Relaxed structures from a DFT study of Cu on Ga's site in InGaAs2 (P-4m2)

They can include metastable forms and reference structures, such as a clean host or a free molecule. Learned potentials proposed many of the starting structures, and made any amorphous part.

A periodic cell (As128CuGa63In64, charge -1, net moment 1 μB), relaxed in HSE06:
256
Lattice="-16.6389 0 11.8529 16.6389 0 11.8529 0 16.6389 -11.8529" pbc="T T T"
As 0.003 14.55 -10.25
Ga 2.079 14.528 -8.857
Ga -2.078 14.562 -8.89
In 0.044 16.633 -5.997
In 4.114 16.633 -5.997
In 0.002 8.308 -5.916
In 0 12.474 -5.925
In 4.158 12.474 -5.925
In -4.158 16.636 -5.933
As 0.001 14.57 -4.353
As 4.157 14.57 -4.353
As 0.005 6.232 -4.314
As -4.161 10.398 -4.332
As -0.001 10.394 -4.328
As 4.16 10.394 -4.328
As -8.324 14.561 -4.325
As -4.162 14.558 -4.335
As 8.32 14.558 -4.335
Ga -6.24 10.399 -2.963
Ga -2.081 10.397 -2.962
Ga 2.079 10.394 -2.959
Ga 6.24 10.397 -2.962
Ga -6.238 14.558 -2.964
Ga -2.073 14.562 -2.977
Ga 2.079 14.56 -2.982
Ga 6.231 14.562 -2.977
Ga 10.396 14.558 -2.964
Ga -2.077 6.232 -2.949
Ga 2.079 6.219 -2.927
Ga -10.403 14.567 -2.949
As -2.082 8.321 -1.592
As 2.079 8.318 -1.586
As -6.239 12.479 -1.594
As -2.078 12.483 -1.602
As 2.079 12.483 -1.602
As 6.236 12.483 -1.602
In -4.162 8.319 0.003
In -0.004 8.317 0.007
In 4.162 8.317 0.007
In 8.32 8.319 0.003
In -12.477 12.482 0.007
In -8.319 12.48 0.003
In -4.156 12.481 -0.002
In 0.001 12.483 -0.004
In 4.158 12.483 -0.004
In 8.314 12.481 -0.002
In 12.477 12.48 0.003
In -0.008 0.045 0.07
In -0.007 4.114 0.071
In 4.166 4.114 0.071
As -4.203 2.08 1.59
As -8.327 6.235 1.592
As -4.164 6.24 1.596
As 0.003 6.249 1.603
As 4.155 6.249 1.603
As 8.323 6.24 1.596
As -12.481 10.391 1.594
As -8.322 10.396 1.596
As -4.158 10.402 1.596
As 0 10.408 1.594
As 4.158 10.408 1.594
As 8.317 10.402 1.596
As 12.481 10.396 1.596
As -12.483 14.55 1.603
As -8.316 14.559 1.596
As -4.153 14.563 1.592
As 0.002 14.567 1.59
As 4.156 14.567 1.59
As 8.312 14.563 1.592
As 12.475 14.559 1.596
As 0.004 2.079 1.705
As 4.155 2.08 1.705
Ga -2.112 2.08 2.93
Cu 2.079 2.08 2.963
Ga -6.245 6.236 2.96
Ga -2.077 6.237 2.963
Ga 6.236 6.237 2.963
Ga 2.079 6.271 2.997
Ga -10.404 10.395 2.967
Ga -6.24 10.399 2.963
Ga -2.077 10.404 2.967
Ga 2.079 10.425 2.966
Ga 6.235 10.404 2.967
Ga 10.399 10.399 2.963
Ga 14.562 10.395 2.967
Ga -10.403 14.562 2.963
Ga -6.236 14.563 2.96
Ga -2.075 14.565 2.963
Ga 2.079 14.573 2.964
Ga 6.233 14.565 2.963
Ga 10.394 14.563 2.96
As 2.079 0.005 4.222
As 2.079 4.155 4.222
As -2.09 0.004 4.324
As -6.249 4.159 4.333
As -2.09 4.156 4.324
As 6.248 4.156 4.324
As -10.404 8.312 4.335
As -6.243 8.318 4.331
As -2.081 8.323 4.331
As 6.239 8.323 4.331
As 10.402 8.318 4.331
As 2.079 8.362 4.337
As -14.56 12.437 4.337
As -10.4 12.476 4.331
As -6.237 12.481 4.331
As -2.076 12.486 4.335
As 2.079 12.501 4.336
As 6.235 12.486 4.335
As 10.396 12.481 4.331
As 14.558 12.476 4.331
In -8.324 0.001 5.931
In -12.483 4.154 5.941
In -8.324 4.158 5.931
In -4.157 4.163 5.919
In 0.045 4.167 5.856
In 4.113 4.167 5.856
In 8.316 4.163 5.919
In 12.483 4.158 5.931
In -12.482 8.308 5.937
In -8.322 8.315 5.929
In -4.16 8.321 5.923
In 0 8.325 5.928
In 4.158 8.325 5.928
In 8.318 8.321 5.923
In 12.481 8.315 5.929
In -8.321 12.478 5.923
In -4.158 12.484 5.929
In 0.002 12.491 5.937
In 4.157 12.491 5.937
In 8.317 12.484 5.929
In 12.479 12.478 5.923
In -8.323 16.636 5.919
As -12.485 2.08 7.543
As -8.324 2.08 7.529
As -4.159 2.08 7.512
As 0.01 2.08 7.467
As 4.149 2.08 7.467
As 8.318 2.08 7.512
As 12.482 2.08 7.529
As -12.485 6.232 7.539
As -8.324 6.237 7.528
As -4.162 6.241 7.518
As 0.001 6.229 7.501
As 4.157 6.229 7.501
As 8.32 6.241 7.518
As 12.482 6.237 7.528
As -8.319 10.398 7.521
As -4.161 10.4 7.521
As -0.001 10.405 7.525
As 4.16 10.405 7.525
As 8.32 10.4 7.521
As -4.156 14.561 7.528
As 0.005 14.567 7.539
As 4.153 14.567 7.539
Ga 2.079 2.08 8.847
Ga -14.56 2.08 8.933
Ga -10.4 2.08 8.909
Ga -6.235 2.08 8.886
Ga -2.06 2.08 8.854
Ga 6.218 2.08 8.854
Ga 10.393 2.08 8.886
Ga 14.559 2.08 8.909
Ga -10.403 6.232 8.904
Ga -6.238 6.24 8.889
Ga -2.073 6.237 8.876
Ga 2.079 6.239 8.871
Ga 6.231 6.237 8.876
Ga 10.396 6.24 8.889
Ga -6.24 10.399 8.89
Ga -2.081 10.402 8.891
Ga 2.079 10.405 8.894
Ga 6.24 10.402 8.891
Ga -2.077 14.567 8.904
Ga 2.079 14.58 8.926
As -2.073 0.006 10.241
As 2.079 0.005 10.236
As 6.231 0.006 10.241
As -2.073 4.154 10.241
As 2.079 4.155 10.236
As 6.231 4.154 10.241
As -10.411 0.002 10.279
As -6.235 -0.001 10.255
As 10.393 -0.001 10.255
As -14.56 4.149 10.313
As -10.411 4.158 10.279
As -6.235 4.161 10.255
As 10.393 4.161 10.255
As 14.569 4.158 10.28
As -10.399 8.321 10.261
As -6.239 8.32 10.259
As -2.078 8.316 10.252
As 2.079 8.316 10.251
As 6.237 8.316 10.252
As 10.398 8.32 10.259
As -6.241 12.479 10.259
As -2.082 12.478 10.261
As 2.079 12.48 10.267
As 6.24 12.478 10.261
In -4.149 0.003 11.843
In 0.005 0.003 11.838
In 4.153 0.003 11.838
In 8.307 0.003 11.843
In -4.149 4.157 11.843
In 0.005 4.157 11.838
In 4.153 4.157 11.838
In 8.307 4.157 11.843
In 0.001 8.315 11.849
In 4.158 8.315 11.849
In -12.473 0.045 11.923
In -8.315 0.001 11.851
In 12.473 0.001 11.851
In -8.315 4.159 11.851
In 12.473 4.159 11.851
In -4.156 8.317 11.851
In 8.315 8.317 11.851
In -0.004 12.482 11.86
As -8.278 2.08 13.443
As -4.139 2.08 13.443
As 0.006 2.08 13.441
As 4.152 2.08 13.441
As 8.297 2.08 13.443
As -4.153 6.235 13.445
As 0.002 6.232 13.443
As 4.156 6.232 13.443
As 0 10.391 13.447
Ga -10.368 2.08 14.783
Ga -6.214 2.08 14.813
Ga -2.066 2.08 14.816
Ga 2.079 2.08 14.816
Ga 6.225 2.08 14.816
Ga 10.373 2.08 14.813
Ga -6.236 6.236 14.813
Ga -2.075 6.234 14.816
Ga 2.079 6.226 14.817
Ga 6.233 6.234 14.816
Ga 2.079 10.374 14.819
As -10.39 0.004 16.177
As -6.232 0.001 16.186
As -2.073 0.003 16.19
As 2.079 0.007 16.192
As 6.231 0.003 16.19
As 10.39 0.001 16.186
As -6.232 4.159 16.186
As -2.073 4.157 16.19
As 2.079 4.153 16.192
As 6.231 4.157 16.19
As -2.076 8.312 16.188
As 2.079 8.298 16.189
In -4.156 0.001 17.784
In 0.002 0.006 17.794
In 4.156 0.006 17.794
In 0.002 4.154 17.794
As 0.005 2.08 19.396
As -2.07 0.002 22.132
As 2.079 0.011 22.166

A periodic cell (As128CuGa63In64, charge -2), relaxed in HSE06:
256
Lattice="-16.6389 0 11.8529 16.6389 0 11.8529 0 16.6389 -11.8529" pbc="T T T"
As 0.013 14.575 -10.251
Ga -2.063 14.577 -8.889
Ga 2.079 14.587 -8.824
In 0.065 16.618 -5.97
In 4.093 16.618 -5.97
In 0.001 8.312 -5.918
In -4.153 12.482 -5.929
In 0.006 12.481 -5.92
In 4.152 12.481 -5.92
As 0.002 6.236 -4.321
As -4.16 10.4 -4.332
As -0.001 10.395 -4.327
As 4.159 10.395 -4.327
As -8.315 14.557 -4.335
As -4.156 14.562 -4.335
As -0.005 14.561 -4.328
As 4.164 14.561 -4.328
As 8.314 14.563 -4.335
Ga -6.24 10.4 -2.963
Ga -2.08 10.392 -2.958
Ga 2.079 10.387 -2.954
Ga 6.238 10.392 -2.958
Ga -10.394 14.566 -2.962
Ga -6.233 14.56 -2.968
Ga -2.074 14.553 -2.964
Ga 2.079 14.551 -2.969
Ga 6.233 14.553 -2.964
Ga 10.391 14.56 -2.968
Ga 2.079 6.214 -2.935
As -2.077 8.315 -1.591
As 2.079 8.311 -1.586
As -6.241 12.48 -1.594
As -2.083 12.474 -1.591
As 2.079 12.473 -1.592
As 6.242 12.475 -1.591
As -10.402 16.634 -1.598
In -0.021 0.066 0.044
In -0.021 4.094 0.044
In -8.319 8.323 0.004
In -4.158 8.312 0.003
In 0.001 8.295 0.017
In 4.158 8.296 0.017
In 8.316 8.312 0.003
In -12.481 12.504 0.017
In -8.323 12.487 0.003
In -4.161 12.476 0.003
In -0.001 12.474 0.003
In 4.159 12.474 0.003
In 8.32 12.476 0.003
In 12.481 12.487 0.003
As -4.182 2.08 1.594
As -8.321 6.238 1.594
As -4.155 6.234 1.596
As 0.013 6.223 1.602
As 4.145 6.224 1.602
As 8.314 6.234 1.596
As -12.482 10.403 1.596
As -8.322 10.403 1.598
As -4.159 10.396 1.598
As 0.001 10.396 1.596
As 4.157 10.396 1.596
As 8.317 10.396 1.598
As 12.48 10.403 1.598
As -12.494 14.575 1.602
As -8.325 14.565 1.596
As -4.159 14.561 1.594
As 0 14.562 1.592
As 4.158 14.562 1.592
As 8.318 14.562 1.594
As 12.484 14.565 1.596
As 0.05 2.08 1.662
As 4.109 2.08 1.661
Ga -2.053 2.08 2.899
Cu 2.08 2.08 2.964
Ga -6.235 6.235 2.959
Ga -2.063 6.222 2.964
Ga 2.079 6.212 3.028
Ga 6.221 6.222 2.963
Ga -14.56 10.39 2.973
Ga -10.405 10.405 2.969
Ga -6.24 10.4 2.964
Ga -2.075 10.395 2.968
Ga 2.079 10.409 2.973
Ga 6.234 10.395 2.968
Ga 10.399 10.4 2.963
Ga 14.564 10.404 2.969
Ga -10.418 14.577 2.964
Ga -6.245 14.565 2.958
Ga -2.079 14.561 2.963
Ga 2.079 14.568 2.965
Ga 6.237 14.561 2.963
Ga 10.404 14.564 2.958
As -2.064 0.014 4.325
As 2.079 0.05 4.266
As -2.064 4.146 4.325
As 2.079 4.11 4.266
As 6.223 4.147 4.325
As -6.237 4.158 4.331
As -10.402 8.319 4.333
As -6.237 8.318 4.329
As -2.075 8.315 4.331
As 2.079 8.341 4.333
As 6.233 8.315 4.331
As 10.395 8.318 4.329
As -14.56 12.458 4.334
As -10.406 12.485 4.331
As -6.243 12.481 4.329
As -2.078 12.481 4.333
As 2.079 12.493 4.334
As 6.237 12.481 4.333
As 10.402 12.481 4.329
As 14.564 12.484 4.331
In -8.314 0 5.924
In -4.136 0.001 5.91
In 8.295 0.002 5.91
In -12.48 4.155 5.938
In -8.314 4.16 5.924
In -4.136 4.159 5.91
In 0.065 4.181 5.883
In 4.093 4.18 5.883
In 8.295 4.159 5.91
In 12.473 4.16 5.924
In -12.481 8.312 5.935
In -8.317 8.32 5.924
In -4.153 8.317 5.924
In 0.006 8.318 5.933
In 4.152 8.318 5.933
In 8.311 8.317 5.924
In 12.475 8.32 5.924
In -8.327 12.482 5.924
In -4.164 12.479 5.923
In 0.001 12.487 5.934
In 4.158 12.487 5.934
In 8.322 12.479 5.923
As -12.482 2.08 7.535
As -8.314 2.08 7.519
As -4.152 2.08 7.513
As 0.006 2.08 7.483
As 4.152 2.08 7.483
As 8.31 2.08 7.513
As 12.472 2.08 7.519
As -12.482 6.236 7.532
As -8.315 6.242 7.518
As -4.156 6.237 7.518
As -0.005 6.238 7.525
As 4.164 6.238 7.525
As 8.314 6.237 7.518
As 12.473 6.242 7.518
As -8.321 10.4 7.521
As -4.16 10.399 7.521
As -0.001 10.404 7.526
As 4.159 10.404 7.526
As 8.318 10.399 7.521
As -4.165 14.557 7.518
As 0.002 14.563 7.531
As 4.157 14.563 7.531
Ga -14.56 2.08 8.926
Ga -10.392 2.08 8.896
Ga -6.228 2.08 8.881
Ga -2.055 2.08 8.863
Ga 2.079 2.08 8.854
Ga 6.214 2.081 8.863
Ga 10.386 2.08 8.881
Ga 14.55 2.08 8.896
Ga -10.394 6.234 8.891
Ga -6.233 6.239 8.885
Ga -2.074 6.246 8.889
Ga 2.079 6.249 8.884
Ga 6.233 6.246 8.889
Ga 10.391 6.239 8.885
Ga 14.552 6.233 8.891
Ga -6.24 10.4 8.89
Ga -2.079 10.407 8.895
Ga 2.079 10.412 8.899
Ga 6.238 10.407 8.895
Ga -2.086 14.565 8.891
Ga 2.079 14.585 8.917
As -2.077 0.003 10.249
As 2.079 0.002 10.245
As 6.235 0.003 10.248
As -2.077 4.158 10.249
As 2.079 4.158 10.245
As 6.235 4.158 10.249
As -6.236 0 10.254
As 10.395 0 10.254
As -14.56 4.153 10.297
As -10.402 4.165 10.255
As -6.236 4.16 10.254
As 10.395 4.16 10.254
As 14.56 4.164 10.255
As -10.403 8.315 10.262
As -6.241 8.319 10.259
As -2.083 8.325 10.262
As 2.079 8.326 10.261
As 6.242 8.325 10.262
As 10.399 8.319 10.259
As -6.24 12.48 10.258
As -2.077 12.484 10.262
As 2.079 12.488 10.267
As 6.236 12.484 10.262
As -2.078 16.634 10.255
In -8.322 0.007 11.847
In -4.153 0.002 11.845
In 0.004 0 11.842
In 4.155 0 11.842
In 8.312 0.002 11.845
In 12.48 0.007 11.847
In -8.322 4.153 11.847
In -4.153 4.158 11.846
In 0.004 4.16 11.842
In 4.155 4.16 11.842
In 8.312 4.159 11.846
In 12.48 4.153 11.847
In -12.459 0.066 11.897
In -12.46 4.094 11.897
In -4.161 8.323 11.856
In -0.001 8.326 11.856
In 4.159 8.326 11.856
In 0.001 12.503 11.87
As -8.299 2.08 13.446
As -4.147 2.08 13.445
As 0.004 2.08 13.443
As 4.154 2.08 13.443
As 8.305 2.08 13.445
As -4.159 6.238 13.447
As 0 6.237 13.445
As 4.158 6.237 13.445
As 0.001 10.403 13.449
Ga -10.428 2.08 14.751
Ga -6.231 2.08 14.807
Ga -2.072 2.08 14.814
Ga 2.079 2.08 14.816
Ga 6.231 2.08 14.815
Ga 10.389 2.08 14.807
Ga -6.245 6.235 14.811
Ga -2.079 6.238 14.816
Ga 2.079 6.231 14.818
Ga 6.237 6.238 14.817
As -10.416 0.014 16.178
As -6.244 0.002 16.183
As -2.078 0.001 16.187
As 2.079 0.005 16.19
As 6.236 0.001 16.187
As 10.402 0.002 16.184
As -6.244 4.158 16.184
As -2.078 4.159 16.188
As 2.079 4.155 16.19
As 6.236 4.159 16.188
As -2.078 8.318 16.186
As 2.079 8.306 16.188
In -4.166 0 17.777
In -0.001 0.005 17.79
In 4.159 0.005 17.79
In -0.001 4.155 17.79
As 0.001 2.08 19.388
As 2.079 0.007 22.15

A periodic cell (As128CuGa63In64, charge -1, net moment 1 μB), relaxed in DD-r2SCAN (8% exact exchange):
256
Lattice="-16.578 0 11.8196 16.578 0 11.8196 0 16.578 -11.8196" pbc="T T T"
As 0.004 14.498 -10.217
Ga -2.069 14.509 -8.864
Ga 2.072 14.481 -8.829
In 0.045 16.572 -5.979
In 4.098 16.572 -5.979
In 0.002 8.278 -5.9
In 0 12.429 -5.908
In 4.143 12.429 -5.908
In -4.142 16.575 -5.917
As 0.005 6.209 -4.298
As -4.146 10.36 -4.316
As -0.001 10.356 -4.312
As 4.145 10.356 -4.312
As -8.293 14.508 -4.309
As -4.146 14.505 -4.319
As 0.001 14.517 -4.336
As 4.142 14.517 -4.336
As 8.289 14.505 -4.319
Ga -6.217 10.361 -2.955
Ga -2.073 10.359 -2.953
Ga 2.072 10.356 -2.95
Ga 6.217 10.359 -2.953
Ga -6.215 14.505 -2.956
Ga -2.065 14.509 -2.969
Ga 2.072 14.506 -2.974
Ga 6.208 14.509 -2.969
Ga 10.358 14.505 -2.956
Ga -2.07 6.209 -2.94
Ga 2.072 6.197 -2.92
Ga -10.365 14.513 -2.94
As -2.074 8.29 -1.59
As 2.072 8.288 -1.585
As -6.216 12.433 -1.593
As -2.07 12.437 -1.601
As 2.072 12.437 -1.601
As 6.214 12.437 -1.6
In -4.146 8.288 0.003
In -0.003 8.285 0.008
In 4.147 8.285 0.008
In 8.29 8.288 0.003
In -12.431 12.437 0.008
In -8.288 12.435 0.003
In -4.141 12.436 -0.002
In 0.001 12.438 -0.004
In 4.143 12.438 -0.004
In 8.284 12.436 -0.002
In 12.432 12.435 0.003
In -0.007 0.046 0.07
In -0.007 4.099 0.07
In 4.15 4.099 0.07
As -4.185 2.072 1.59
As -8.296 6.213 1.591
As -4.148 6.217 1.595
As 0.004 6.225 1.603
As 4.14 6.225 1.603
As 8.292 6.217 1.595
As -12.435 10.353 1.594
As -8.292 10.358 1.596
As -4.143 10.364 1.596
As 0 10.369 1.594
As 4.143 10.369 1.594
As 8.286 10.364 1.595
As 12.435 10.358 1.596
As -12.438 14.498 1.603
As -8.286 14.506 1.595
As -4.138 14.51 1.591
As 0.002 14.513 1.589
As 4.141 14.513 1.589
As 8.282 14.51 1.591
As 12.43 14.506 1.595
As 0.014 2.072 1.703
As 4.13 2.072 1.703
Ga -2.098 2.072 2.919
Cu 2.072 2.072 2.955
Ga -6.222 6.213 2.952
Ga -2.069 6.213 2.955
Ga 2.072 6.242 2.991
Ga 6.213 6.213 2.955
Ga -10.365 10.357 2.958
Ga -6.217 10.361 2.955
Ga -2.069 10.366 2.958
Ga 2.072 10.386 2.959
Ga 6.213 10.366 2.958
Ga 10.361 10.361 2.955
Ga 14.509 10.357 2.958
Ga -10.365 14.509 2.955
Ga -6.213 14.509 2.952
Ga -2.067 14.511 2.955
Ga 2.072 14.519 2.956
Ga 6.211 14.511 2.955
Ga 10.356 14.509 2.952
As 2.072 0.014 4.207
As 2.072 4.13 4.207
As -2.081 0.004 4.308
As -6.225 4.144 4.317
As -2.081 4.14 4.308
As 6.224 4.14 4.308
As -10.366 8.282 4.319
As -6.22 8.287 4.315
As -2.073 8.292 4.315
As 2.072 8.329 4.321
As 6.216 8.292 4.315
As 10.364 8.287 4.315
As -14.506 12.394 4.321
As -10.362 12.43 4.315
As -6.214 12.436 4.315
As -2.069 12.44 4.319
As 6.212 12.44 4.319
As 10.358 12.436 4.315
As 14.505 12.43 4.315
As 2.072 12.454 4.32
In 0.045 4.151 5.84
In 4.098 4.151 5.84
In -8.294 0.001 5.914
In -12.437 4.139 5.924
In -8.294 4.143 5.914
In -4.141 4.147 5.902
In 8.285 4.147 5.902
In 12.437 4.143 5.914
In -12.437 8.278 5.92
In -8.292 8.285 5.912
In -4.144 8.29 5.907
In 0 8.294 5.912
In 4.143 8.294 5.912
In 8.287 8.29 5.907
In 12.435 8.285 5.912
In -8.291 12.432 5.907
In -4.143 12.438 5.912
In 0.002 12.445 5.92
In 4.141 12.445 5.92
In 8.286 12.438 5.912
In 12.434 12.432 5.907
In -8.293 16.575 5.902
As -12.439 2.072 7.526
As -8.293 2.072 7.511
As -4.144 2.072 7.495
As 0.009 2.072 7.451
As 4.134 2.072 7.451
As 8.287 2.072 7.495
As 12.436 2.072 7.511
As -12.44 6.209 7.521
As -8.293 6.214 7.511
As -4.146 6.218 7.501
As 0.001 6.206 7.483
As 4.142 6.206 7.483
As 8.289 6.218 7.501
As 12.437 6.214 7.511
As -8.289 10.36 7.503
As -4.146 10.362 7.503
As -0.001 10.367 7.507
As 4.145 10.367 7.507
As 8.289 10.362 7.503
As -4.141 14.508 7.511
As 0.005 14.513 7.522
As 4.138 14.513 7.522
Ga -2.053 2.072 8.83
Ga 2.072 2.072 8.823
Ga 6.196 2.072 8.83
Ga 2.072 6.216 8.846
Ga -14.506 2.072 8.907
Ga -10.362 2.072 8.884
Ga -6.212 2.072 8.861
Ga 10.355 2.072 8.861
Ga 14.506 2.072 8.884
Ga -10.365 6.209 8.879
Ga -6.215 6.217 8.864
Ga -2.065 6.214 8.851
Ga 6.208 6.214 8.851
Ga 10.358 6.217 8.864
Ga -6.217 10.361 8.865
Ga -2.073 10.364 8.866
Ga 2.072 10.367 8.869
Ga 6.217 10.364 8.866
Ga -2.07 14.513 8.879
Ga 2.072 14.526 8.9
As -10.373 0.002 10.247
As -6.212 -0.001 10.223
As -2.065 0.006 10.208
As 2.072 0.005 10.204
As 6.209 0.006 10.208
As 10.355 -0.001 10.223
As -10.373 4.142 10.247
As -6.212 4.145 10.223
As -2.065 4.139 10.208
As 2.072 4.139 10.204
As 6.209 4.139 10.208
As 10.355 4.145 10.223
As 14.516 4.142 10.247
As -10.361 8.29 10.229
As -6.216 8.29 10.226
As -2.07 8.285 10.219
As 2.072 8.286 10.219
As 6.214 8.285 10.219
As 10.36 8.29 10.226
As -6.218 12.433 10.226
As -2.074 12.432 10.229
As 2.072 12.435 10.235
As 6.217 12.432 10.229
As -14.506 4.135 10.279
In -8.285 0.001 11.818
In -4.134 0.003 11.81
In 0.005 0.003 11.805
In 4.138 0.003 11.805
In 8.277 0.003 11.81
In 12.428 0.001 11.818
In -8.285 4.144 11.818
In -4.134 4.142 11.81
In 0.005 4.142 11.805
In 4.138 4.142 11.805
In 8.277 4.142 11.81
In 12.428 4.143 11.818
In -4.141 8.287 11.818
In 0.001 8.285 11.816
In 4.143 8.285 11.816
In 8.284 8.287 11.818
In -0.003 12.437 11.828
In -12.428 0.046 11.889
As -8.25 2.072 13.409
As -4.124 2.072 13.41
As 0.006 2.072 13.407
As 4.137 2.072 13.407
As 8.267 2.072 13.41
As -4.138 6.213 13.411
As 0.002 6.209 13.409
As 4.141 6.209 13.409
As 0 10.353 13.413
Ga -10.337 2.072 14.739
Ga -6.193 2.072 14.771
Ga -2.059 2.072 14.774
Ga 2.072 2.072 14.775
Ga 6.202 2.072 14.774
Ga 10.336 2.072 14.771
Ga -6.213 6.213 14.771
Ga -2.067 6.211 14.775
Ga 2.072 6.203 14.775
Ga 6.211 6.211 14.775
Ga 2.072 10.337 14.778
As -10.354 0.004 16.127
As -6.209 0.001 16.136
As -2.066 0.003 16.141
As 2.072 0.007 16.143
As 6.209 0.003 16.141
As 10.353 0.001 16.136
As -6.209 4.144 16.136
As -2.066 4.142 16.141
As 2.072 4.138 16.143
As 6.209 4.142 16.141
As -2.069 8.282 16.139
As 2.072 8.268 16.14
In -4.141 0.001 17.734
In 0.002 0.006 17.744
In 4.141 0.006 17.744
In 0.002 4.139 17.744
As 0.005 2.072 19.345
As -2.062 0.002 22.066
As 2.072 0.01 22.099
